Relaxed crystal structures

Sb2SiTe4 (R-3m), relaxed in r2SCAN+D4:
{"group": "R-3m", "cell": {"a": 4.222, "c": 41.465}, "sites": [["Sb", "6c", 0, 0, 0.4211], ["Si", "3a", 0, 0, 0], ["Te", "6c", 0, 0, 0.1293], ["Te", "6c", 0, 0, 0.2949]]}

Ge3SbTe6 (P21/m), relaxed in r2SCAN+D4:
{"group": "P2_1/m", "cell": {"a": 13.479, "b": 4.155, "c": 13.019, "beta": 123.06}, "sites": [["Ge", "2e", -0.0179, 0.25, 0.1577], ["Ge", "2e", 0.3588, 0.25, 0.9253], ["Ge", "2e", 0.7923, 0.25, 0.5229], ["Sb", "2e", 0.3629, 0.25, 0.3196], ["Te", "2e", 0.1683, 0.25, 0.9611], ["Te", "2e", 0.3846, 0.25, 0.5502], ["Te", "2e", 0.5519, 0.25, 0.899], ["Te", "2e", 0.7493, 0.25, 0.2792], ["Te", "2e", 0.8138, 0.25, 0.7793], ["Te", "2e", 0.9936, 0.25, 0.3689]]}

RhSbTe (P213), relaxed in r2SCAN+D4:
{"group": "P2_13", "cell": {"a": 6.423}, "sites": [["Rh", "4a", 0.002, 0.002, 0.002], ["Sb", "4a", 0.6267, 0.6267, 0.6267], ["Te", "4a", 0.3737, 0.3737, 0.3737]]}

Nb3Sb2Te5 (I-43m), relaxed in r2SCAN+D4:
{"group": "I-43m", "cell": {"a": 9.858}, "sites": [["Nb", "12e", 0.3428, 0, 0], ["Sb", "8c", 0.166, 0.166, 0.166], ["Te", "8c", 0.3368, 0.3368, 0.3368], ["Te", "12d", 0.25, 0.5, 0]]}
